Relaxed structures: amorphous Zr37Ta31La24Si8 oxide

A learned potential made each cell by melting and quenching, and DFT then relaxed it at 0 K.

A cell of the glass, with its volume free (La8O67Si3Ta10Zr12), relaxed in r2SCAN+rVV10:
100
Lattice="11.1842 0 0 0 11.1842 0 0 0 11.1842" pbc="T T T"
Zr 0.177 8.526 0.518
Zr 4.717 10.844 0.486
Ta 1.08 0.434 0.56
O 6.24 3.846 0.573
Ta 3.307 7.876 0.631
O 9.147 3.399 0.881
O 7.724 8.456 0.992
O 10.753 1.561 1.124
O 3.668 3.979 1.113
O 8.77 5.791 1.25
Si 7.358 10.058 1.152
O 4.643 1.637 1.33
O 8.711 10.831 1.462
Zr 5.374 5.508 1.572
O 3.481 9.606 1.695
O 1.993 1.723 1.795
O 0.301 4.753 1.928
O 1.666 7.829 1.883
O 0.787 10.326 1.945
O 10.236 7.999 2.14
O 6.084 10.223 2.147
Ta 9.751 4.465 2.375
O 3.974 6.845 2.355
Ta 8.53 7.301 2.427
Zr 9.25 1.234 2.543
Ta 3.316 2.772 2.567
O 7.408 1.886 2.702
O 6.656 6.528 2.817
O 5.112 3.899 3.163
Zr 2.106 9.551 3.309
La 1.594 6.077 3.467
O 9.739 3.04 3.667
O 9.354 5.855 3.73
O 4.063 1.529 3.828
Zr 6.022 2.303 3.965
O 2.477 3.829 3.973
O 8.221 8.357 4.038
La 5.597 8.305 4.097
O 3.863 9.85 4.292
O 9.282 0.378 4.361
O 1.621 0.131 4.548
O 1.717 8.069 4.578
Zr 8.891 9.749 5.432
Zr 3.686 0.254 5.517
O 5.798 0.813 5.452
O 6.839 3.374 5.52
O 6.747 9.78 5.589
O 10.974 9.753 5.642
O 1.481 5.513 5.908
Si 0.74 11.035 5.928
La 9.246 2.231 5.975
Zr 2.79 3.927 6.049
La 8.526 6.152 6.09
O 6.339 7.033 6.177
O 3.291 2.037 6.389
O 10.224 4.241 6.588
O 4.021 8.117 6.6
O 11.111 1.028 6.696
O 8.929 8.289 6.815
O 2.033 10.643 6.892
O 4.485 4.5 7.047
La 1.657 8.085 6.968
Ta 6.377 10.971 7.034
O 8.398 11.16 7.01
Si 5.42 7.774 7.313
Ta 6.212 3.518 7.41
O 4.512 11.054 7.432
O 10.723 6.678 7.55
O 1.579 3.418 7.596
O 6.604 1.724 7.735
O 7.752 4.455 7.737
Ta 0.379 4.926 7.74
O 6.182 9.098 8.048
O 11.067 9.246 8.349
O 2.128 5.989 8.392
La 2.774 1.258 8.656
O 5.234 6.879 8.684
Ta 9.702 7.99 8.752
La 9.905 0.059 8.982
O 8.018 6.883 9.033
Zr 3.83 5.388 9.138
O 5.69 3.918 9.304
O 9.259 2.28 9.496
O 10.88 4.591 9.482
O 8.558 9.348 9.487
O 3.305 3.435 9.813
O 0.732 1.503 10.005
Zr 6.69 8.205 10.042
O 4.914 1.203 10.051
La 7.862 4.866 10.269
O 10.397 7.355 10.413
O 1.934 8.238 10.615
Zr 10.609 2.945 10.65
O 4.732 8.796 10.845
O 11.078 10.336 10.834
O 2.751 0.036 10.884
Ta 4.798 2.874 10.933
O 6.659 10.409 10.891
O 3.803 6.159 11.013
O 6.385 6.467 11.175

A cell of the glass, with its volume free (La8O65Si2Ta10Zr12), relaxed in r2SCAN+rVV10:
97
Lattice="11.0722 0 0 0 11.0722 0 0 0 11.0722" pbc="T T T"
O 1.835 1.462 0.44
Ta 3.588 10.862 0.409
O 9.587 0.414 0.487
Zr 2.275 7.714 0.542
O 9.159 3.545 0.803
O 5.042 9.805 0.841
O 8.093 6.053 0.885
O 2.1 5.744 1.094
O 4.282 1.537 1.165
O 9.202 8.552 1.245
O 5.48 5.263 1.417
O 7.236 2.022 1.639
Zr 7.297 4.257 1.649
O 0.975 8.946 1.81
Ta 3.771 5.624 2.054
O 3.634 7.6 2.102
O 10.417 6.171 2.237
Ta 8.611 7.242 2.345
O 6.778 7.888 2.325
O 2.92 10.756 2.265
Zr 2.417 1.943 2.379
O 3.448 3.738 2.423
O 0.746 3.436 2.998
O 8.509 4.964 3.307
La 4.995 9.2 3.283
Ta 6.992 1.298 3.397
Ta 1.38 9.938 3.373
O 1.036 0.767 3.511
O 6.289 3.461 3.498
O 8.151 10.88 3.514
O 5.438 0.416 3.634
Ta 10.646 4.773 3.587
O 3.889 5.752 3.966
O 8.685 7.828 4.228
O 3.192 2.06 4.294
O 10.872 9.548 4.349
O 2.641 9.04 4.431
Zr 4.322 3.699 4.458
O 0.63 5.764 4.694
O 7.628 1.999 5.05
Zr 9.074 9.847 4.986
O 9.885 3.744 5.092
Zr 7.686 4.087 5.086
O 6.465 5.801 5.081
O 6.601 8.992 5.371
La 1.177 2.381 5.467
La 2.46 6.785 5.678
Ta 7.551 7.151 5.793
O 2.927 4.25 5.946
O 5.272 2.993 6.085
O 8.856 5.817 6.115
O 9.235 0.308 6.341
O 0.864 0.346 6.599
O 9.012 8.512 6.706
O 4.169 8.13 6.818
O 4.887 10.953 6.978
O 7.813 3.758 7.147
Ta 5.693 9.292 7.175
La 6.986 1.397 7.329
O 10.805 2.732 7.328
Zr 9.843 4.544 7.401
O 6.677 7.395 7.437
Zr 3.984 3.574 7.616
O 1.436 8.357 7.721
Ta 10.455 0.851 7.783
O 2.471 2.174 7.834
O 5.137 5.224 7.797
O 0.117 5.96 7.876
O 7.393 10.071 7.915
La 2.563 10.477 7.947
O 2.634 6.153 8.226
Si 8.75 9.161 8.191
Si 1.219 6.967 8.523
O 10.035 10.119 8.519
O 5.696 2.85 8.613
Zr 4.547 6.959 8.696
O 8.989 1.655 8.865
Zr 6.871 4.674 8.924
O 5.215 8.94 9.023
O 8.915 4.927 9.149
O 0.777 0.682 9.216
O 8.658 8.341 9.566
O 3.817 0.705 9.78
Ta 1.886 2.319 9.768
O 6.206 6.324 9.809
O 3.505 3.392 9.889
O 0.597 3.587 9.93
O 0.806 7.241 10.103
O 6.719 0.94 10.245
O 3.809 7.262 10.514
Zr 5.265 2.22 10.577
O 6.786 3.661 10.727
O 2.285 9.691 10.656
La 10.684 9.762 10.841
Zr 8.491 1.813 10.89
La 10.408 5.292 10.993
La 6.709 8.238 10.955

A cell of the glass, with its volume free (La8O67Si3Ta10Zr12), relaxed in r2SCAN+rVV10:
100
Lattice="11.1281 0 0 0 11.1281 0 0 0 11.1281" pbc="T T T"
Ta 5.188 1.418 0.143
O 0.292 9.894 0.52
O 6.595 2.635 0.686
O 4.944 5.774 0.701
O 10.402 0.994 0.792
Ta 4.315 7.877 0.836
O 7.788 8.289 0.771
Ta 9.578 4.781 0.875
O 7.648 5.151 1.079
La 0.164 7.665 1.076
O 6.411 11.031 1.062
O 0.498 4.985 1.208
O 1.803 1.193 1.327
O 3.662 9.543 1.331
O 4.334 1.193 1.77
La 8.369 1.591 1.885
O 3.289 3.874 1.885
Zr 7.485 6.952 2.115
O 5.655 8.18 2.168
O 9.536 6.26 2.335
O 3.32 6.832 2.298
Zr 0.437 10.944 2.251
O 9.932 3.558 2.387
Zr 5.132 10.312 2.617
Ta 4.343 5.207 2.936
O 1.252 9.207 2.901
O 9.605 10.727 2.91
Zr 2.991 2.189 3.154
Ta 0.196 4.746 3.277
O 6.093 5.749 3.266
O 0.908 6.522 3.309
O 6.869 10.195 3.669
O 7.411 2.148 3.82
O 1.198 1.068 3.876
O 4.543 3.433 3.902
O 1.607 3.718 3.867
O 7.96 7.772 3.923
O 4.473 0.586 3.989
Zr 2.354 7.85 3.97
O 4.079 9.098 4.23
Ta 8.642 9.801 4.334
O 3.717 6.027 4.546
O 10.212 8.708 4.712
O 10.335 5.076 4.842
Zr 5.849 2.085 4.867
Zr 9.443 6.848 5.181
La 5.883 7.478 5.331
Si 1.58 1.037 5.487
O 3.03 1.781 5.485
O 8.899 0.062 5.582
O 1.885 10.576 5.77
Zr 4.052 10.596 5.773
O 1.969 7.509 5.904
O 7.824 9.005 6.104
O 5.688 0.586 6.252
O 7.819 6.087 6.268
O 5.815 3.32 6.471
O 0.618 1.688 6.618
La 2.862 5.301 6.649
O 4.973 9.041 6.778
O 10.282 7.278 6.912
O 5.099 5.924 6.991
La 0.687 9.015 7.206
Ta 8.25 10.478 7.301
Zr 6.736 4.846 7.447
O 7.769 1.141 7.78
O 8.733 3.842 7.841
O 3.661 11.032 7.792
O 2.647 3.138 7.939
La 4.68 1.944 8.098
O 0.299 4.392 8.09
O 9.914 10.308 8.099
Ta 0.828 2.682 8.292
La 9.664 6 8.624
O 7.047 9.595 8.597
Zr 4.772 9.62 8.678
O 2.95 8.642 8.751
O 2.75 5.96 8.903
O 10.308 1.757 9.025
Ta 8.435 2.412 9.021
O 6.605 3.144 9.114
O 0.621 7.58 9.227
O 7.049 5.658 9.317
Si 2.208 7.395 9.434
O 5.662 0.211 9.783
O 1.074 0.252 9.775
O 1.39 2.703 10.265
Ta 10.294 11.071 10.335
O 8.375 0.679 10.365
O 3.44 1.022 10.392
O 9.313 9.464 10.405
O 4.551 3.254 10.524
O 5.331 8.557 10.46
O 8.973 3.527 10.671
Zr 7.324 9.835 10.656
Si 1.909 1.218 10.809
Zr 6.296 4.475 10.794
O 9.971 6.22 10.835
La 2.603 4.643 10.971
O 2.513 7.307 11.057

A cell of the glass, with its volume free (La8O67Si3Ta10Zr12), relaxed in r2SCAN+rVV10:
100
Lattice="11.0509 0 0 0 11.0509 0 0 0 11.0509" pbc="T T T"
O 4.583 2.565 0.138
Ta 5.877 6.254 0.093
O 4.039 6.87 0.066
La 0.411 2.98 0.24
O 0.374 8.727 0.162
La 3.888 0.298 0.411
O 2.696 4.293 0.538
O 6.966 4.615 0.619
O 1.307 6.479 0.789
O 2.066 1.486 1.153
O 7.087 2.153 1.211
La 7.466 10.772 1.182
O 9.3 3.961 1.26
O 9.72 7.076 1.329
Si 0.196 7.601 1.324
O 6.909 7.069 1.489
O 10.977 0.166 1.578
Ta 2.999 5.902 1.69
O 4.897 5.273 1.823
Si 1.377 0.476 2.233
Zr 5.71 3.279 2.155
Zr 8.45 5.717 2.235
O 5.346 0.213 2.297
O 2.41 10.242 2.277
O 0.549 3.341 2.427
O 3.386 7.644 2.43
O 0.754 8.095 2.775
O 8.629 0.473 3.018
O 3.885 2.4 3.132
O 7.351 4.177 3.115
La 9.49 2.617 3.278
O 2.538 5.114 3.314
O 7.243 9.384 3.287
O 9.906 5.264 3.522
La 5.623 7.547 3.549
O 1.394 1.085 3.716
Zr 1.98 3.061 3.705
Ta 2.321 8.877 3.691
Zr 4.902 0.83 4.14
O 6.116 2.501 4.139
O 7.565 6.407 4.284
Ta 8.158 10.468 4.515
O 3.949 10.009 4.591
O 3.435 7.667 4.899
O 0.225 3.142 4.958
O 4.991 5.311 4.988
Zr 6.784 4.288 5.14
O 1.23 9.36 5.065
O 9.621 0.818 5.346
Zr 10.695 5.16 5.298
O 6.663 0.174 5.403
O 9.03 9.06 5.439
O 1.248 6.294 5.541
O 8.839 3.462 5.55
O 2.612 3.773 5.735
O 6.026 8.271 5.743
Zr 3.233 5.891 5.865
O 4.058 1.332 6.19
Zr 7.814 7.392 6.174
O 9.687 6.522 6.343
Ta 10.118 2.228 6.47
Zr 4.238 8.964 6.498
La 0.032 8.35 6.717
O 6.291 3.123 6.833
O 7.034 5.617 6.869
O 1.154 1.614 7.086
Ta 2.96 2.479 7.058
O 10.728 4.14 7.24
O 3.79 7.162 7.379
O 2.621 9.893 7.611
La 6.827 1.058 7.788
O 9.042 1.666 7.845
O 5.586 9.755 7.932
O 3.991 3.884 7.983
O 8.333 8.323 7.953
Zr 6.164 4.53 8.303
O 1.094 6.616 8.289
Ta 1.493 0.129 8.547
O 0.012 9.985 8.491
Ta 11.032 5.13 8.803
O 3.031 1.761 9
O 7.044 3.043 9.363
O 1.529 4.116 9.402
O 9.93 6.516 9.537
Si 5.617 9.571 9.549
O 7.053 6.081 9.583
O 0.303 1.226 9.667
O 9.762 3.93 9.81
Zr 8.451 7.785 9.781
La 2.333 7.998 9.821
O 4.869 4.876 9.949
Ta 3.506 3.561 10.034
O 4.133 9.418 10.122
O 6.177 11.027 10.08
O 6.412 8.346 10.294
O 1.883 10.46 10.255
O 8.898 9.614 10.642
Zr 10.639 10.626 10.698
Ta 8.235 3.092 10.906
O 9.139 1.414 11.023

A cell of the glass, with its volume free (La7O68Si2Ta11Zr13), relaxed in r2SCAN+rVV10:
101
Lattice="11.207 0 0 0 11.207 0 0 0 11.207" pbc="T T T"
O 9.756 7.757 0.018
La 1.089 0.581 0.113
Ta 4.147 8.515 0.135
O 2.221 9.138 0.406
O 5.614 4.471 0.847
O 10.466 4.965 1.015
O 8.028 10.224 1.084
O 3.178 0.548 1.155
O 3.511 7.118 1.185
O 7.852 6.098 1.256
O 4.992 9.662 1.348
O 1.794 4.382 1.461
Ta 9.71 6.592 1.622
O 0.444 7.386 1.589
La 3.655 3.122 1.919
O 5.662 1.164 2.131
O 0.322 1.904 2.136
O 10.767 10.572 2.069
Ta 6.41 5.222 2.402
Ta 4.208 11.112 2.492
Zr 2.131 7.84 2.64
O 9.295 8.174 2.825
Zr 8.732 10.095 2.895
Si 10.984 0.661 2.999
O 7.456 3.911 3.052
La 0.264 4.107 3.209
O 4.75 4.754 3.33
O 2.869 9.811 3.383
O 10.069 5.968 3.483
O 1.69 6.073 3.492
O 6.408 6.891 3.478
O 9.485 0.803 3.686
O 3.517 1.166 3.687
O 3.803 7.365 3.806
O 7.031 10.688 3.91
O 2.523 3.546 4.059
O 0.805 0.422 4.247
La 7.12 1.946 4.291
O 0.716 8.601 4.263
Si 5.278 7.476 4.475
Zr 3.228 5.402 4.577
Zr 10.101 7.581 4.757
O 5.6 8.927 5.024
O 8.827 9.218 5.116
Ta 1.761 10.119 5.068
O 9.193 3.243 5.208
O 5.253 2.224 5.42
Zr 3.351 2.089 5.514
O 4.925 6.36 5.655
Ta 7.11 9.946 5.803
O 1.486 5.783 6.016
O 8.851 6.426 5.967
O 1.155 2.591 6.131
O 3.07 11.138 6.061
O 7.792 0.419 6.233
La 10.148 1.337 6.186
O 2.538 8.615 6.23
O 3.496 4.209 6.44
O 0.367 10.403 6.411
Zr 8.631 4.462 6.717
O 6.569 4.496 6.81
O 10.961 7.582 6.811
Ta 1.309 4.164 7.107
O 7.407 8.541 7.189
O 10.746 4.468 7.319
Ta 1.719 7.378 7.298
Ta 4.967 5.33 7.356
O 5.589 10.115 7.4
O 3.414 1.818 7.623
O 8.804 2.682 7.829
Zr 9.041 7.438 7.808
O 3.148 6.356 7.926
O 5.784 6.789 8.223
Zr 3.859 11.057 8.174
Zr 0.252 10.293 8.416
O 10.657 0.935 8.477
O 8.667 5.589 8.534
O 9.651 9.306 8.519
O 1.291 8.443 8.83
Ta 6.111 8.689 8.804
O 1.871 3.884 8.885
O 4.961 4.316 9.054
O 2.044 11.089 9.109
Zr 3.686 2.796 9.314
O 4.232 9.284 9.422
Ta 9.338 2.149 9.565
O 7.826 7.845 9.556
O 4.754 1.064 9.664
O 6.868 10.106 9.841
La 6.96 5.469 10.2
O 0.871 6.177 10.161
O 8.839 0.49 10.285
O 7.824 2.927 10.42
O 10.864 2.767 10.505
Zr 8.822 9.513 10.458
O 10.987 9.973 10.52
O 5.596 7.565 10.609
Zr 0.942 4.34 10.904
Zr 0.636 8.051 10.855
O 2.56 2.692 10.956
La 6.635 0.875 11.158

A cell of the glass, with its volume free (La8O67Si3Ta10Zr12), relaxed in r2SCAN+rVV10:
100
Lattice="11.072 0 0 0 11.072 0 0 0 11.072" pbc="T T T"
Zr 5.43 3.721 0.424
Ta 0.704 5.849 0.461
Zr 4.504 0.52 0.642
O 7.248 5.75 0.553
O 9.943 5.847 0.841
O 1.348 4.224 1.009
O 8.811 0.179 1.055
O 3.851 2.488 1.249
O 4.994 9.68 1.342
Zr 7.069 10.008 1.345
La 3.695 7.756 1.352
Zr 1.916 2.343 1.629
O 4.393 5.339 1.72
O 2.466 0.273 1.757
O 10.997 1.296 1.849
O 6.088 0.816 1.936
O 1.303 7.026 1.864
Zr 8.388 6.314 2.158
O 6.14 3.54 2.257
O 7.273 8.186 2.533
O 11.033 9.784 2.539
Ta 9.28 0.789 2.914
O 8.197 2.171 3.298
O 9.796 7.49 3.271
O 2.327 9.171 3.252
O 8.016 10.499 3.347
Ta 1.272 10.995 3.26
Ta 5.05 4.75 3.446
Ta 0.537 7.979 3.368
O 8.791 4.894 3.457
O 6.499 6.132 3.451
O 1.674 1.927 3.585
O 4.885 8.313 3.642
Zr 6.015 1.869 3.701
Si 6.352 7.71 3.802
O 4.231 3.134 4.035
O 4.457 0.56 4.209
O 10.454 0.477 4.395
O 1.137 6.553 4.524
O 3.994 5.864 4.564
O 6.545 3.819 4.668
Zr 3.957 9.801 4.692
Si 8.101 4.233 4.79
O 0.274 8.93 5.026
O 2.049 10.868 5.08
La 9.092 9.355 5.184
O 6.976 7.963 5.269
O 6.718 1.294 5.537
O 9.275 3.356 5.491
La 2.857 2.251 5.747
O 8.048 5.484 5.918
Zr 2.62 6.33 5.919
O 3.149 8.478 6.129
O 1.73 4.519 6.241
La 10.544 5.381 6.233
O 5.431 10.043 6.166
Si 6.512 0.127 6.605
Zr 1.337 9.544 6.633
O 9.051 7.768 6.935
O 8.036 10.649 6.872
Ta 7.258 6.902 7.015
La 9.569 1.688 7.074
O 4.337 3.543 7.114
O 0.854 7.293 7.092
O 5.515 6.137 7.301
O 10.728 10.361 7.288
O 2.742 11.03 7.505
O 10.432 3.807 7.969
O 2.998 6.329 8.046
O 5.915 0.539 8.074
O 1.043 1.709 8.083
O 7.726 2.654 8.306
O 6.744 8.379 8.318
Ta 4.256 4.856 8.373
La 4.557 9.39 8.425
O 7.9 6.173 8.725
O 1.943 9.113 8.741
La 9.085 9.313 8.899
Ta 1.286 7.32 8.989
Ta 1.798 0.183 9.207
Zr 0.978 3.362 9.267
O 2.904 4.01 9.436
O 8.787 0.645 9.509
Ta 6.888 1.49 9.578
O 0.498 5.421 9.621
O 10.746 7.824 9.703
La 8.732 4.357 9.841
O 5.544 4.975 9.805
O 0.178 10.573 10.003
O 3.408 10.796 10.115
O 5.1 2.049 10.24
Zr 6.629 7.099 10.153
O 4.816 7.814 10.304
O 10.417 2.916 10.515
O 1.544 1.665 10.59
O 6.371 10.917 10.611
O 2.192 6.945 10.676
Zr 10.28 0.972 10.942
O 7.323 2.852 10.929
O 7.752 8.55 11.005
